Relaxed structures: R-3m SmSI(0001) on P21 Te2O5(100)

2 cells of SmSI(0001) on 1 of Te2O5(100), with [1-210] along [010]; the film is strained by +2.7% and +0.1% in the plane and −0.9% along its normal. The learned potential PET-MAD placed the film on the substrate, for up to three pairs of terminations. DFT then relaxed up to 6 Å on each side of the interface, with the rest of the substrate held and the rest of the film rigid, and the same atoms of each slab alone.

The interface (8 I, 40 O, 8 S, 8 Sm and 16 Te atoms), relaxed in r2SCAN+rVV10:
80
Lattice="4.6808 0 0 0 7.9026 0 0 0 53.76" pbc="T T F"
O 2.295 4.751 6.837
O 0.811 2.86 8.099
Te 1.845 4.409 8.528
Te 4.62 1.364 9.134
O 2.746 6.081 9.07
O 1.593 0.471 9.238
O 3.033 3.404 9.664
O 0.617 5 9.944
O 3.911 0.094 10.663
O 0.459 2.379 10.711
Te 2.284 7.048 10.66
Te 4.17 3.946 11.22
O 3.298 5.524 11.681
O 3.079 2.778 12.307
O 0.756 4.254 12.628
O 0.985 1.481 13.306
Te 1.836 3.074 13.745
O 2.779 4.661 14.246
Te 0.009 7.883 14.33
O 1.652 6.994 14.416
O 3.064 2.071 14.886
O 0.724 3.552 15.276
O 3.993 6.532 15.746
Te 2.35 5.642 15.832
O 0.438 0.962 15.916
Te 4.176 2.549 16.417
O 3.325 4.142 16.856
O 3.051 1.407 17.482
O 0.71 2.811 17.863
O 0.985 0.075 18.49
Te 1.836 1.668 18.928
O 2.779 3.255 19.43
Te 0.009 6.478 19.514
O 1.652 5.588 19.599
O 3.064 0.666 20.07
O 0.724 2.146 20.459
O 3.993 5.126 20.93
Te 2.35 4.237 21.015
O 0.438 7.459 21.099
Te 4.176 1.143 21.601
O 3.325 2.736 22.039
O 3.058 7.888 22.68
O 0.713 1.422 23.052
O 0.955 6.614 23.668
Te 1.837 0.276 24.126
O 2.798 1.854 24.582
O 1.668 4.235 24.693
Te 0.002 5.106 24.676
O 3.019 7.154 25.325
O 0.698 0.785 25.668
O 4.048 3.682 26.033
Te 2.351 2.879 26.14
O 0.421 6.059 26.305
Te 4.198 7.705 26.843
O 3.143 1.313 27.221
O 0.495 7.891 28.387
I 2.705 5.882 28.562
I 0.701 2.936 29.215
Sm 0.734 0.062 30.663
Sm 3.074 3.94 31.077
S 3.067 1.214 31.561
S 0.718 5.388 31.679
S 0.719 0.091 33.754
S 3.059 4.042 33.754
Sm 3.061 1.388 34.486
Sm 0.72 5.34 34.486
I 0.719 2.716 36.471
I 3.059 6.667 36.471
I 0.719 0.05 39.785
I 3.059 4.002 39.785
Sm 3.06 1.378 41.77
Sm 0.719 5.329 41.77
S 0.72 2.676 42.503
S 3.06 6.627 42.503
S 3.059 1.421 44.515
S 0.719 5.372 44.515
Sm 0.718 2.719 45.203
Sm 3.058 6.67 45.203
I 0.717 0.094 47.117
I 3.057 4.045 47.117

The strained slab of R-3m SmSI(0001) alone (8 I, 8 S and 8 Sm atoms), relaxed in r2SCAN+rVV10:
24
Lattice="4.6808 0 0 0 7.9026 0 0 0 32" pbc="T T F"
I 0.696 2.68 6.864
I 3.036 6.632 6.864
Sm 0.696 0.054 8.836
Sm 3.036 4.005 8.836
S 3.036 1.347 9.558
S 0.696 5.298 9.558
S 0.696 0.096 11.627
S 3.036 4.047 11.627
Sm 3.038 1.394 12.359
Sm 0.698 5.345 12.359
I 0.696 2.721 14.344
I 3.036 6.672 14.344
I 0.696 0.055 17.658
I 3.037 4.007 17.658
Sm 3.037 1.383 19.642
Sm 0.697 5.334 19.642
S 0.697 2.681 20.376
S 3.038 6.632 20.376
S 3.037 1.426 22.388
S 0.696 5.378 22.388
Sm 0.696 2.724 23.076
Sm 3.036 6.675 23.076
I 0.694 0.099 24.99
I 3.034 4.051 24.99
